Relaxed point defects in HfTi2O6 (C2/m)

Each is one defect in a periodic cell, named by the atoms that it adds and removes. Nearby atoms may have rearranged, and its site needn't be the most stable one. Unless it was free, the lattice is the bulk crystal's, which may come from another functional.

One O vacancy (Hf8O47Ti16, charge +2), loosely relaxed in r2SCAN:
71
Lattice="3.19 -7.2464 -5.8089 -3.19 -7.2464 5.8089 -9.8204 0 -0.0013" pbc="T T T"
Hf -6.395 -7.247 -5.659
O -0.804 -7.247 -5.28
O -2.837 -9.144 -4.106
O 1.938 -7.244 -4.137
O -2.835 -5.348 -4.106
O -5.236 -7.246 -3.779
Ti 0.035 -7.249 -3.695
Ti -4.598 -9.08 -3.607
Ti -4.596 -5.415 -3.608
O -0.124 -9.041 -3.211
O -0.125 -5.453 -3.212
O -1.637 -7.247 -2.562
Ti -7.087 -7.246 -2.467
Ti -6.791 -10.775 -2.182
Ti -6.788 -3.718 -2.181
O -1.367 -10.909 -2.077
Ti -1.946 -9.039 -2.136
O -6.336 -8.909 -2.138
O -6.333 -5.584 -2.134
Ti -1.945 -5.454 -2.139
O -1.365 -3.583 -2.08
O -8.594 -10.951 -1.756
O -8.593 -3.543 -1.757
O -3.742 -9.076 -1.656
O -3.74 -5.419 -1.656
O -8.625 -7.246 -1.552
O -1.035 -12.901 -0.611
O -1.037 -1.592 -0.61
O -5.951 -10.842 -0.511
O -1.116 -8.908 -0.503
O -1.116 -5.581 -0.503
O -5.952 -3.649 -0.509
Hf -5.159 -12.748 -0.213
Hf -0.149 -10.932 -0.218
Hf -0.149 -3.562 -0.217
Hf -5.163 -1.743 -0.211
Hf -4.63 -9.38 0.192
Hf -9.667 -7.245 0.204
Hf -4.63 -5.114 0.189
O -4.13 -7.246 0.447
O -3.729 -11.169 0.544
O -3.73 -3.325 0.545
O -8.72 -12.507 0.571
O -8.783 -9.271 0.561
O -8.781 -5.226 0.559
O -8.723 -1.989 0.572
O -6.086 -9.135 1.647
O -6.086 -5.358 1.645
O -1.05 -10.98 1.691
O -1.251 -7.242 1.732
O -1.051 -3.517 1.691
O -3.477 -9.147 2.027
O -8.49 -7.247 2.04
Ti -3.107 -7.248 2.028
O -3.483 -5.346 2.031
Ti -7.863 -9.112 2.141
Ti -7.862 -5.382 2.141
Ti -2.81 -10.971 2.216
Ti -2.812 -3.525 2.216
O -8.268 -10.892 2.589
O -8.268 -3.602 2.588
O -4.727 -7.248 3.153
Ti -10.227 -7.246 3.547
O -9.511 -9.034 3.628
Ti -5.187 -9.008 3.617
O -9.51 -5.459 3.629
Ti -5.184 -5.485 3.615
O -6.951 -8.911 4.072
O -11.976 -7.249 4.057
O -6.95 -5.587 4.069
O -9.464 -7.246 5.338

One Hf vacancy (Hf7O48Ti16, charge -4), loosely relaxed in r2SCAN:
71
Lattice="3.19 -7.2464 -5.8089 -3.19 -7.2464 5.8089 -9.8204 0 -0.0013" pbc="T T T"
O -0.627 -7.452 -5.297
O -2.777 -8.953 -4.185
O 2.071 -7.456 -4.041
O -2.897 -5.555 -4.035
Ti -4.582 -9.044 -3.774
O -0.256 -5.459 -3.839
Ti 0.36 -7.297 -3.669
Ti -4.757 -5.455 -3.745
O -5.089 -7.292 -3.423
O -0.132 -9.034 -3.251
O -1.601 -10.876 -2.68
O -6.5 -5.419 -2.677
O -1.616 -3.667 -2.658
Ti -6.876 -7.216 -2.318
Ti -1.921 -9.11 -2.248
Ti -2.087 -5.372 -2.16
Ti -6.945 -10.913 -2.131
O -1.417 -7.194 -2.132
Ti -6.959 -3.679 -2.139
O -6.335 -9.071 -2.049
O -3.719 -9.135 -1.812
O -8.72 -10.839 -1.662
O -8.652 -7.106 -1.732
O -8.727 -3.878 -1.675
O -3.809 -5.364 -1.61
O -1.071 -9.167 -0.602
O -5.934 -7.039 -0.636
O -5.998 -3.866 -0.557
O -1.223 -12.135 -0.512
O -5.984 -11.052 -0.537
O -1.117 -5.303 -0.538
O -1.124 -2.317 -0.504
Hf -5.063 -9.004 -0.265
Hf -5.096 -1.801 -0.258
Hf -0.219 -7.226 -0.228
Hf -4.732 -12.736 0.226
Hf -9.658 -10.77 0.227
Hf -4.75 -5.515 0.244
Hf -9.604 -3.692 0.242
O -8.409 -2.041 0.389
O -8.577 -12.498 0.456
O -3.83 -10.634 0.546
O -3.846 -3.436 0.536
O -8.731 -8.842 0.554
O -3.826 -7.46 0.569
O -8.78 -5.645 0.627
O -6.032 -9.001 1.547
O -1.13 -7.353 1.642
O -1.175 -10.648 1.8
O -6.123 -5.49 1.752
O -1.162 -3.601 1.79
O -3.485 -5.455 2.037
Ti -2.989 -3.576 2.146
O -8.426 -10.761 2.223
Ti -3 -10.823 2.156
Ti -7.713 -8.999 2.16
O -8.428 -3.636 2.25
Ti -2.891 -7.28 2.304
Ti -7.884 -5.501 2.266
O -8.244 -7.29 2.628
O -3.31 -9.059 2.684
O -9.698 -5.432 3.286
O -4.723 -7.205 3.549
Ti -10.121 -7.203 3.65
O -9.599 -9.082 3.849
Ti -5.009 -9.081 3.792
Ti -5.166 -5.396 3.782
O -6.906 -9.149 4.037
O -11.857 -7.05 3.975
O -6.989 -5.375 4.199
O -9.157 -7.055 5.271

One Hf vacancy (Hf7O48Ti16, charge -3, atomic moments summing to 0.8 μB), loosely relaxed in r2SCAN:
71
Lattice="3.19 -7.2464 -5.8089 -3.19 -7.2464 5.8089 -9.8204 0 -0.0013" pbc="T T T"
O -0.638 -7.468 -5.295
O -2.754 -9.016 -4.139
O 2.075 -7.457 -4.051
O -2.924 -5.559 -4.041
O -0.262 -5.471 -3.856
Ti -4.575 -9.05 -3.759
Ti -4.795 -5.465 -3.787
Ti 0.363 -7.315 -3.682
O -5.089 -7.3 -3.427
O -0.144 -9.044 -3.233
O -6.487 -5.419 -2.676
O -1.615 -3.676 -2.681
O -1.578 -10.903 -2.54
Ti -6.879 -7.214 -2.317
Ti -1.93 -9.053 -2.213
Ti -2.105 -5.366 -2.168
Ti -6.961 -3.684 -2.15
Ti -6.916 -10.901 -2.121
O -1.43 -7.189 -2.139
O -6.325 -9.06 -2.031
O -3.715 -9.111 -1.786
O -8.69 -10.803 -1.659
O -8.656 -7.096 -1.745
O -8.722 -3.869 -1.687
O -3.811 -5.355 -1.598
O -1.17 -12.001 -0.717
O -1.05 -9.124 -0.579
O -5.948 -7.026 -0.622
O -1.108 -5.294 -0.558
O -6.005 -3.865 -0.561
O -5.998 -11.053 -0.515
O -1.12 -2.328 -0.507
Hf -5.068 -8.989 -0.243
Hf -0.199 -7.189 -0.231
Hf -5.103 -1.826 -0.241
Hf -4.754 -12.753 0.236
Hf -9.584 -10.668 0.24
Hf -4.748 -5.507 0.231
Hf -9.6 -3.678 0.228
O -8.689 -12.512 0.442
O -8.371 -2.051 0.39
O -3.827 -10.647 0.531
O -8.69 -8.794 0.56
O -3.829 -7.449 0.569
O -8.77 -5.632 0.623
O -3.873 -3.451 0.59
O -6.012 -8.985 1.58
O -1.115 -7.339 1.64
O -1.166 -10.699 1.757
O -6.131 -5.457 1.78
O -1.161 -3.619 1.787
Ti -2.994 -10.828 2.134
O -3.513 -5.465 2.061
O -8.4 -10.759 2.184
Ti -7.696 -8.996 2.191
Ti -2.963 -3.585 2.18
Ti -2.86 -7.285 2.287
Ti -7.944 -5.5 2.275
O -8.444 -3.627 2.27
O -8.239 -7.287 2.645
O -3.303 -9.061 2.668
O -9.693 -5.439 3.304
O -4.743 -7.231 3.577
Ti -5.258 -5.489 3.604
Ti -10.119 -7.218 3.669
O -9.577 -9.093 3.818
Ti -5.012 -9.124 3.782
O -11.858 -7.068 3.972
O -6.904 -9.179 4.06
O -7.003 -5.414 4.198
O -9.182 -7.09 5.298

One Ti vacancy (Hf8O48Ti15, charge -4), loosely relaxed in r2SCAN:
71
Lattice="3.19 -7.2464 -5.8089 -3.19 -7.2464 5.8089 -9.8204 0 -0.0013" pbc="T T T"
Hf -6.429 -7.247 -5.573
O -0.611 -7.248 -5.221
O 1.987 -7.244 -4.201
O -2.897 -9.167 -4.06
O -2.899 -5.321 -4.061
O -5.07 -7.247 -3.944
Ti -4.725 -9.068 -3.566
O -0.311 -9.097 -3.61
Ti -4.725 -5.426 -3.569
O -0.311 -5.395 -3.617
Ti 0.394 -7.246 -3.43
O -1.654 -7.244 -2.589
Ti -6.772 -10.863 -2.175
O -6.217 -9.062 -2.157
Ti -1.998 -8.998 -2.17
Ti -1.999 -5.491 -2.17
O -6.218 -5.43 -2.158
Ti -6.772 -3.631 -2.172
O -1.419 -10.854 -2.073
O -1.415 -3.637 -2.077
O -8.621 -10.803 -1.781
O -8.621 -3.688 -1.781
O -3.757 -8.919 -1.666
O 0.866 -7.245 -1.681
O -3.758 -5.574 -1.668
O -1.055 -12.843 -0.604
O -1.061 -8.898 -0.564
O -1.062 -5.587 -0.566
O -1.054 -1.647 -0.604
O -6.008 -11.013 -0.524
O -6.007 -3.476 -0.523
Hf -0.17 -10.864 -0.261
Hf -0.169 -3.624 -0.262
Hf -5.264 -8.939 -0.246
O -6.257 -7.248 -0.246
Hf -5.268 -5.557 -0.246
Hf -9.568 -7.246 0.184
Hf -4.693 -12.684 0.254
Hf -4.692 -1.812 0.254
O -3.78 -10.792 0.525
O -8.716 -9.26 0.538
O -3.919 -7.243 0.512
O -8.714 -5.231 0.536
O -3.774 -3.697 0.522
O -8.794 -12.446 0.599
O -8.792 -2.044 0.599
O -1.103 -10.886 1.606
O -1.102 -3.605 1.606
O -6.032 -9.231 1.712
O -1.201 -7.244 1.674
O -6.032 -5.26 1.713
O -8.324 -7.246 2.008
Ti -2.852 -10.819 2.14
Ti -3 -7.244 2.083
Ti -2.851 -3.671 2.14
Ti -7.847 -9.101 2.182
Ti -7.848 -5.391 2.179
O -3.339 -9.061 2.486
O -3.342 -5.427 2.485
O -8.211 -10.856 2.573
O -8.21 -3.635 2.572
O -4.843 -7.246 3.185
O -9.627 -9.014 3.282
O -9.628 -5.476 3.276
Ti -5.175 -9.019 3.601
Ti -5.175 -5.47 3.602
Ti -10.11 -7.244 3.685
O -6.962 -8.987 4.14
O -6.962 -5.503 4.14
O -11.866 -7.244 4.193
O -9.167 -7.24 5.262

One Ti vacancy (Hf8O48Ti15, charge -3, atomic moments summing to 0.9 μB), loosely relaxed in r2SCAN:
71
Lattice="3.19 -7.2464 -5.8089 -3.19 -7.2464 5.8089 -9.8204 0 -0.0013" pbc="T T T"
Hf -6.433 -7.246 -5.565
O -0.595 -7.248 -5.22
O 1.987 -7.243 -4.191
O -2.902 -9.137 -4.063
O -2.903 -5.35 -4.061
O -5.11 -7.245 -3.885
Ti -4.715 -9.06 -3.558
O -0.304 -9.101 -3.625
Ti -4.715 -5.432 -3.56
O -0.305 -5.392 -3.627
Ti 0.403 -7.246 -3.415
O -1.624 -7.246 -2.576
Ti -6.79 -10.887 -2.191
Ti -1.965 -9.006 -2.182
Ti -1.966 -5.486 -2.18
Ti -6.794 -3.601 -2.198
O -1.408 -10.858 -2.08
O -6.208 -9.088 -2.058
O -6.21 -5.399 -2.06
O -1.407 -3.634 -2.082
O -8.631 -10.823 -1.79
O -8.63 -3.67 -1.79
O -3.721 -8.974 -1.669
O 0.905 -7.247 -1.664
O -3.724 -5.523 -1.667
O -1.063 -12.84 -0.604
O -1.057 -8.907 -0.561
O -1.057 -5.582 -0.561
O -1.064 -1.65 -0.602
O -6.016 -11.097 -0.537
O -6.017 -3.391 -0.539
Hf -0.172 -10.878 -0.255
Hf -0.171 -3.612 -0.256
Hf -5.157 -9.147 -0.234
O -6.031 -7.241 -0.226
Hf -5.164 -5.334 -0.238
Hf -4.702 -12.716 0.239
Hf -9.61 -7.247 0.177
Hf -4.701 -1.78 0.239
O -3.814 -10.776 0.524
O -8.709 -9.271 0.516
O -4.005 -7.26 0.546
O -8.707 -5.222 0.513
O -3.813 -3.714 0.522
O -8.793 -12.466 0.606
O -8.792 -2.024 0.606
O -1.114 -10.895 1.611
O -1.114 -3.596 1.609
O -6.041 -9.249 1.697
O -1.244 -7.245 1.665
O -6.041 -5.24 1.697
O -8.323 -7.245 1.958
Ti -3.018 -7.246 2.132
Ti -2.858 -10.82 2.16
Ti -7.855 -9.106 2.158
Ti -7.856 -5.385 2.154
Ti -2.854 -3.672 2.16
O -3.359 -9.069 2.482
O -3.363 -5.424 2.474
O -8.24 -10.865 2.563
O -8.241 -3.625 2.564
O -9.642 -8.997 3.244
O -4.865 -7.246 3.196
O -9.645 -5.489 3.238
Ti -5.189 -9.019 3.602
Ti -5.19 -5.47 3.602
Ti -10.127 -7.242 3.673
O -6.976 -8.995 4.131
O -6.976 -5.496 4.131
O -11.894 -7.245 4.17
O -9.172 -7.236 5.249

One interstitial O atom (Hf8O49Ti16, charge -2), loosely relaxed in r2SCAN:
73
Lattice="3.19 -7.2464 -5.8089 -3.19 -7.2464 5.8089 -9.8204 0 -0.0013" pbc="T T T"
Hf -6.341 -7.448 -5.553
O -0.77 -7.438 -5.149
O -2.604 -9.427 -3.99
O 1.993 -7.341 -4.047
O -2.934 -5.419 -4.032
Ti -4.473 -9.083 -3.828
O -0.313 -5.403 -3.709
Ti 0.214 -7.322 -3.577
Ti -4.756 -5.438 -3.584
O -5.318 -7.346 -3.518
O -0.088 -9.096 -3.161
O -1.603 -7.261 -2.542
O -6.543 -5.447 -2.531
Ti -6.846 -10.939 -2.178
Ti -1.962 -9.048 -2.149
Ti -6.955 -7.228 -2.128
Ti -2.103 -5.523 -2.134
Ti -6.855 -3.659 -2.144
O -1.379 -10.924 -1.996
O -1.515 -3.691 -2.032
O -6.487 -9.064 -1.875
O -3.784 -8.931 -1.793
O -8.635 -11.054 -1.717
O -8.688 -3.67 -1.74
O -8.751 -7.155 -1.624
O -3.854 -5.552 -1.612
O -5.974 -11.115 -0.557
O -1.117 -1.622 -0.592
O -1.087 -12.917 -0.521
O -1.064 -8.922 -0.511
O -6.047 -7.046 -0.508
O -1.164 -5.685 -0.514
O -6.016 -3.742 -0.536
Hf -0.171 -10.942 -0.214
Hf -5.128 -9.048 -0.227
Hf -0.29 -3.693 -0.201
Hf -5.313 -1.618 -0.137
Hf -4.712 -12.635 0.227
Hf -9.679 -7.316 0.233
Hf -4.761 -5.409 0.275
O -7.247 -0.996 0.301
O -8.8 -5.229 0.533
O -3.79 -3.536 0.534
O -8.755 -12.622 0.597
O -3.824 -10.66 0.551
O -8.742 -9.296 0.551
O -3.889 -7.44 0.567
O -9.153 -2.195 0.824
O -1.133 -10.828 1.639
O -6.073 -9.176 1.644
O -1.223 -3.671 1.652
O -1.225 -7.369 1.778
O -6.131 -5.326 1.763
O -8.403 -7.27 1.977
O -3.573 -5.453 2.127
Ti -7.944 -5.334 2.15
Ti -2.87 -10.842 2.171
Ti -7.839 -9.102 2.184
Ti -3.048 -7.338 2.207
Ti -2.948 -3.612 2.166
O -8.272 -10.884 2.588
O -3.397 -9.112 2.6
O -8.216 -3.574 2.624
O -9.747 -5.452 3.107
O -4.862 -7.266 3.204
O -9.559 -8.998 3.62
Ti -10.202 -7.19 3.649
Ti -5.227 -9.033 3.651
Ti -5.204 -5.504 3.698
O -7.024 -8.957 4.078
O -11.986 -7.147 4.137
O -6.931 -5.422 4.213
O -8.929 -6.845 4.954

One interstitial O atom (Hf8O49Ti16, charge -1, atomic moments summing to 0.9 μB), loosely relaxed in r2SCAN:
73
Lattice="3.19 -7.2464 -5.8089 -3.19 -7.2464 5.8089 -9.8204 0 -0.0013" pbc="T T T"
Hf -6.392 -7.398 -5.561
O -0.706 -7.465 -5.178
O -2.662 -9.3 -4.041
O 2.005 -7.365 -4.028
O -2.934 -5.43 -4.017
Ti -4.478 -9.091 -3.737
O -0.305 -5.413 -3.727
Ti 0.207 -7.325 -3.594
Ti -4.757 -5.431 -3.581
O -5.29 -7.347 -3.537
O -0.109 -9.101 -3.141
O -1.587 -7.251 -2.538
O -6.534 -5.453 -2.534
Ti -6.854 -3.663 -2.173
Ti -6.847 -10.952 -2.138
Ti -1.938 -9.036 -2.129
Ti -6.967 -7.232 -2.113
Ti -2.106 -5.519 -2.136
O -1.487 -3.697 -2.057
O -1.415 -10.924 -2.007
O -6.471 -9.067 -1.873
O -3.779 -8.943 -1.79
O -8.653 -11.059 -1.731
O -8.677 -3.676 -1.744
O -8.745 -7.158 -1.606
O -3.852 -5.53 -1.606
O -1.081 -1.644 -0.598
O -1.123 -12.906 -0.512
O -5.979 -11.117 -0.525
O -1.079 -8.917 -0.498
O -6.044 -7.037 -0.5
O -1.165 -5.674 -0.506
O -6.015 -3.737 -0.546
Hf -0.187 -10.953 -0.218
Hf -5.126 -9.045 -0.211
Hf -0.282 -3.728 -0.227
Hf -5.217 -1.71 -0.197
O -7.436 -1.021 0.123
Hf -4.712 -12.65 0.254
Hf -9.662 -7.308 0.25
Hf -4.778 -5.4 0.266
O -3.814 -10.675 0.541
O -8.743 -9.297 0.544
O -3.827 -3.457 0.546
O -8.774 -12.621 0.597
O -3.885 -7.433 0.554
O -8.812 -5.236 0.554
O -9.034 -2.187 0.775
O -1.125 -10.822 1.648
O -6.053 -9.176 1.644
O -1.179 -3.616 1.644
O -1.203 -7.373 1.812
O -6.135 -5.295 1.779
O -8.362 -7.273 1.964
O -3.559 -5.425 2.072
Ti -2.874 -10.84 2.164
Ti -7.826 -9.104 2.16
Ti -3.041 -7.315 2.188
Ti -7.949 -5.357 2.173
Ti -2.916 -3.597 2.156
O -8.267 -10.883 2.578
O -3.379 -9.102 2.582
O -8.235 -3.576 2.648
O -4.848 -7.249 3.196
O -9.722 -5.49 3.187
O -9.523 -8.995 3.617
Ti -5.182 -9.03 3.632
Ti -10.263 -7.211 3.709
Ti -5.245 -5.503 3.697
O -6.983 -8.981 4.071
O -12.049 -7.077 4.112
O -6.986 -5.5 4.207
O -9.033 -6.932 5.123

One interstitial Hf atom (Hf9O48Ti16, charge +4), loosely relaxed in r2SCAN:
73
Lattice="3.19 -7.2464 -5.8089 -3.19 -7.2464 5.8089 -9.8204 0 -0.0013" pbc="T T T"
Hf -6.34 -7.147 -5.66
O -0.687 -7.532 -5.168
O 1.874 -7.574 -4.299
O -2.836 -9.056 -4.114
O -2.915 -5.57 -3.991
O -0.293 -5.453 -3.827
O -5.322 -7.265 -3.666
Ti -4.63 -9.057 -3.632
Ti -4.717 -5.347 -3.591
Ti 0.245 -7.155 -3.377
O -0.108 -9.059 -3.264
O -6.525 -5.463 -2.622
O -1.566 -3.655 -2.589
Ti -1.934 -9.056 -2.211
Ti -6.924 -3.685 -2.211
Ti -6.803 -10.907 -2.115
O -1.375 -10.936 -2.115
Ti -6.798 -7.203 -2.109
O -1.373 -7.175 -2.124
Ti -2.11 -5.347 -2.134
O -6.212 -9.057 -2.047
O -3.718 -9.054 -1.797
O -8.631 -10.979 -1.71
O -8.631 -7.142 -1.717
O -8.72 -3.776 -1.738
O -3.848 -5.406 -1.604
O -3.533 -1.82 -1.423
O -0.901 -1.852 -0.731
O -1.102 -12.85 -0.515
O -5.986 -11.084 -0.528
O -1.184 -9.051 -0.521
O -5.989 -7.031 -0.52
O -1.108 -5.258 -0.52
O -6.064 -3.8 -0.544
Hf -5.37 -1.805 -0.253
Hf -0.244 -10.933 -0.155
Hf -4.998 -9.06 -0.182
Hf -0.242 -7.172 -0.158
Hf -9.534 -3.705 0.145
Hf -4.778 -12.732 0.24
Hf -4.773 -5.386 0.25
O -8.513 -1.807 0.415
Hf -2.474 -1.821 0.43
O -3.821 -10.704 0.511
O -8.794 -9.059 0.468
O -3.825 -7.407 0.518
O -8.726 -5.606 0.55
O -8.722 -12.51 0.551
O -3.875 -3.349 0.65
O -1.314 -3.306 1.53
O -6.094 -9.057 1.612
O -1.119 -10.821 1.683
O -1.124 -7.288 1.684
O -6.104 -5.305 1.819
Ti -7.939 -9.058 2.013
O -3.5 -5.423 2.009
Ti -2.927 -10.829 2.141
Ti -2.932 -7.293 2.149
O -8.507 -3.601 2.138
Ti -7.908 -5.521 2.212
Ti -2.949 -3.718 2.442
O -8.253 -10.811 2.55
O -3.298 -9.061 2.494
O -8.255 -7.303 2.548
O -9.713 -5.403 3.185
Ti -5.143 -9.068 3.335
O -4.753 -7.231 3.251
Ti -10.116 -7.18 3.591
O -9.592 -9.056 3.706
Ti -5.293 -5.529 3.676
O -11.91 -7.1 4.077
O -7.032 -5.464 4.202
O -9.256 -7.062 5.262

One interstitial Hf atom (Hf9O48Ti16, charge +3, atomic moments summing to 0.9 μB), loosely relaxed in r2SCAN:
73
Lattice="3.19 -7.2464 -5.8089 -3.19 -7.2464 5.8089 -9.8204 0 -0.0013" pbc="T T T"
Hf -6.343 -7.156 -5.639
O -0.691 -7.532 -5.194
O 1.912 -7.57 -4.283
O -2.828 -9.056 -4.131
O -2.916 -5.563 -3.986
O -0.301 -5.442 -3.861
O -5.3 -7.261 -3.661
Ti -4.618 -9.056 -3.624
Ti -4.716 -5.346 -3.587
Ti 0.216 -7.163 -3.367
O -0.109 -9.058 -3.28
O -6.532 -5.462 -2.625
O -1.557 -3.652 -2.593
Ti -1.911 -9.054 -2.257
Ti -6.939 -3.685 -2.213
O -1.393 -10.961 -2.064
Ti -6.822 -10.903 -2.136
O -6.218 -9.057 -2.064
Ti -6.816 -7.208 -2.128
O -1.388 -7.147 -2.075
Ti -2.108 -5.341 -2.116
O -3.718 -9.052 -1.82
O -8.63 -10.957 -1.689
O -8.631 -7.162 -1.698
O -8.725 -3.778 -1.735
O -3.851 -5.405 -1.603
O -3.519 -1.819 -1.426
O -0.909 -1.849 -0.725
O -1.101 -12.875 -0.503
O -5.986 -11.082 -0.547
O -1.155 -9.051 -0.543
O -5.992 -7.035 -0.538
O -1.108 -5.234 -0.505
O -6.074 -3.802 -0.545
Hf -5.355 -1.808 -0.267
Hf -0.251 -10.931 -0.162
Hf -5.002 -9.061 -0.209
Hf -0.252 -7.173 -0.165
Hf -4.784 -12.734 0.237
Hf -4.78 -5.385 0.245
Hf -9.538 -3.697 0.165
O -8.514 -1.807 0.42
O -3.822 -10.687 0.5
O -8.787 -9.061 0.482
O -3.828 -7.424 0.506
Hf -2.464 -1.822 0.485
O -8.721 -12.51 0.559
O -8.726 -5.606 0.557
O -3.883 -3.348 0.625
O -1.276 -3.309 1.546
O -6.082 -9.057 1.606
O -1.12 -10.818 1.685
O -1.124 -7.29 1.686
O -6.107 -5.313 1.823
Ti -7.92 -9.059 2.015
O -3.51 -5.434 1.974
Ti -2.937 -10.835 2.13
Ti -2.941 -7.286 2.138
O -8.487 -3.605 2.141
Ti -7.909 -5.523 2.218
O -3.288 -9.06 2.497
Ti -2.981 -3.711 2.455
O -8.249 -10.81 2.559
O -8.251 -7.307 2.556
O -4.744 -7.233 3.246
O -9.718 -5.407 3.186
Ti -5.13 -9.067 3.341
Ti -10.13 -7.183 3.59
O -9.596 -9.057 3.708
Ti -5.291 -5.531 3.691
O -11.915 -7.099 4.078
O -7.035 -5.464 4.203
O -9.261 -7.062 5.26

One interstitial Ti atom (Hf8O48Ti17, charge +4), loosely relaxed in r2SCAN:
73
Lattice="3.19 -7.2464 -5.8089 -3.19 -7.2464 5.8089 -9.8204 0 -0.0013" pbc="T T T"
Hf -6.369 -7.131 -5.647
O -0.599 -7.619 -5.21
O 1.877 -7.624 -4.291
O -2.834 -9.057 -4.13
O -2.915 -5.554 -4.001
O -0.286 -5.47 -3.889
Ti -4.634 -9.055 -3.657
O -5.326 -7.258 -3.676
Ti -4.718 -5.342 -3.592
Ti 0.254 -7.185 -3.423
O -0.118 -9.063 -3.258
O -6.525 -5.461 -2.613
O -1.548 -3.664 -2.591
Ti -1.947 -9.054 -2.216
Ti -6.923 -3.678 -2.19
Ti -6.823 -10.897 -2.135
O -1.383 -10.934 -2.123
O -6.225 -9.054 -2.067
Ti -6.816 -7.206 -2.125
O -1.377 -7.172 -2.143
Ti -2.111 -5.354 -2.137
O -3.733 -9.048 -1.811
O -8.638 -10.984 -1.713
O -8.639 -7.135 -1.733
O -8.715 -3.778 -1.715
O -3.849 -5.422 -1.61
O -3.516 -1.827 -1.418
O -1.014 -1.882 -0.657
O -1.117 -12.839 -0.505
O -5.984 -11.062 -0.533
O -1.195 -9.047 -0.524
O -5.986 -7.046 -0.526
O -1.127 -5.265 -0.511
O -6.014 -3.808 -0.54
Hf -5.308 -1.806 -0.257
Hf -0.251 -10.927 -0.161
Hf -5.016 -9.057 -0.192
Hf -0.248 -7.174 -0.168
Hf -4.791 -12.67 0.215
Hf -4.785 -5.435 0.233
Hf -9.563 -3.708 0.16
O -8.567 -1.802 0.411
Ti -2.497 -1.83 0.431
O -3.816 -10.669 0.521
O -8.792 -9.055 0.459
O -3.824 -7.434 0.532
O -8.734 -12.503 0.556
O -8.743 -5.611 0.553
O -3.783 -3.283 0.613
O -6.091 -9.056 1.624
O -1.31 -3.277 1.557
O -1.113 -10.817 1.695
O -1.12 -7.286 1.693
O -6.105 -5.323 1.811
Ti -7.938 -9.056 2.004
O -3.505 -5.411 1.973
Ti -2.927 -10.83 2.148
O -8.51 -3.601 2.128
Ti -2.93 -7.296 2.161
Ti -7.911 -5.521 2.206
Ti -2.943 -3.693 2.416
O -8.249 -10.807 2.554
O -3.274 -9.062 2.553
O -8.251 -7.304 2.553
O -9.708 -5.4 3.201
O -4.736 -7.232 3.267
Ti -5.152 -9.072 3.358
Ti -10.11 -7.184 3.61
O -9.583 -9.054 3.726
Ti -5.289 -5.525 3.672
O -11.902 -7.097 4.1
O -7.028 -5.447 4.196
O -9.205 -7.053 5.266

One interstitial Ti atom (Hf8O48Ti17, charge +5, atomic moments summing to 0.9 μB), loosely relaxed in r2SCAN:
73
Lattice="3.19 -7.2464 -5.8089 -3.19 -7.2464 5.8089 -9.8204 0 -0.0013" pbc="T T T"
Hf -6.345 -7.112 -5.661
O -0.663 -7.863 -5.036
O 1.869 -7.619 -4.347
O -2.849 -9.118 -4.122
O -2.922 -5.545 -3.976
O -0.272 -5.483 -4.037
Ti -4.65 -9.058 -3.684
O -5.329 -7.25 -3.698
Ti -4.728 -5.333 -3.601
Ti 0.293 -7.12 -3.424
O -0.129 -9.012 -3.306
O -6.537 -5.46 -2.649
O -1.546 -3.679 -2.597
Ti -6.85 -10.861 -2.181
O -1.397 -10.923 -2.162
Ti -1.981 -9.024 -2.221
O -1.368 -7.147 -2.159
Ti -6.926 -3.681 -2.2
O -6.231 -9.036 -2.111
Ti -6.8 -7.202 -2.147
Ti -2.132 -5.354 -2.109
O -8.657 -10.91 -1.761
O -3.749 -9.001 -1.811
O -8.634 -7.121 -1.756
O -8.727 -3.813 -1.747
O -3.867 -5.42 -1.594
O -3.468 -1.798 -1.341
O -0.961 -1.906 -0.67
O -1.079 -12.812 -0.504
O -6.071 -10.972 -0.515
O -1.191 -9.039 -0.548
O -6.005 -7.03 -0.529
O -1.119 -5.263 -0.495
O -6.034 -3.857 -0.538
Hf -0.235 -10.9 -0.172
Hf -5.044 -9.01 -0.193
Hf -0.249 -7.168 -0.162
Hf -5.305 -1.89 -0.235
Hf -9.544 -3.73 0.141
Hf -4.914 -12.51 0.182
Hf -4.794 -5.477 0.246
O -8.788 -9.048 0.447
Ti -2.4 -1.91 0.448
O -8.542 -1.811 0.389
O -8.697 -12.476 0.529
O -3.87 -10.607 0.518
O -3.839 -7.446 0.558
O -8.724 -5.623 0.558
O -3.793 -3.336 0.623
O -1.326 -3.28 1.532
O -1.119 -10.803 1.683
O -6.095 -9.03 1.65
O -1.094 -7.292 1.708
O -6.099 -5.336 1.852
Ti -7.942 -9.05 1.999
O -3.472 -5.446 1.978
Ti -2.931 -10.845 2.13
O -8.527 -3.605 2.12
Ti -2.898 -7.316 2.185
Ti -7.913 -5.52 2.223
Ti -3.007 -3.747 2.38
O -8.252 -10.796 2.564
O -3.26 -9.078 2.563
O -8.259 -7.304 2.568
O -4.706 -7.234 3.304
O -9.689 -5.386 3.266
Ti -5.135 -9.073 3.363
Ti -10.061 -7.195 3.654
Ti -5.296 -5.532 3.711
O -9.583 -9.07 3.752
O -11.87 -7.101 4.101
O -7.025 -5.467 4.249
O -9.127 -7.07 5.295
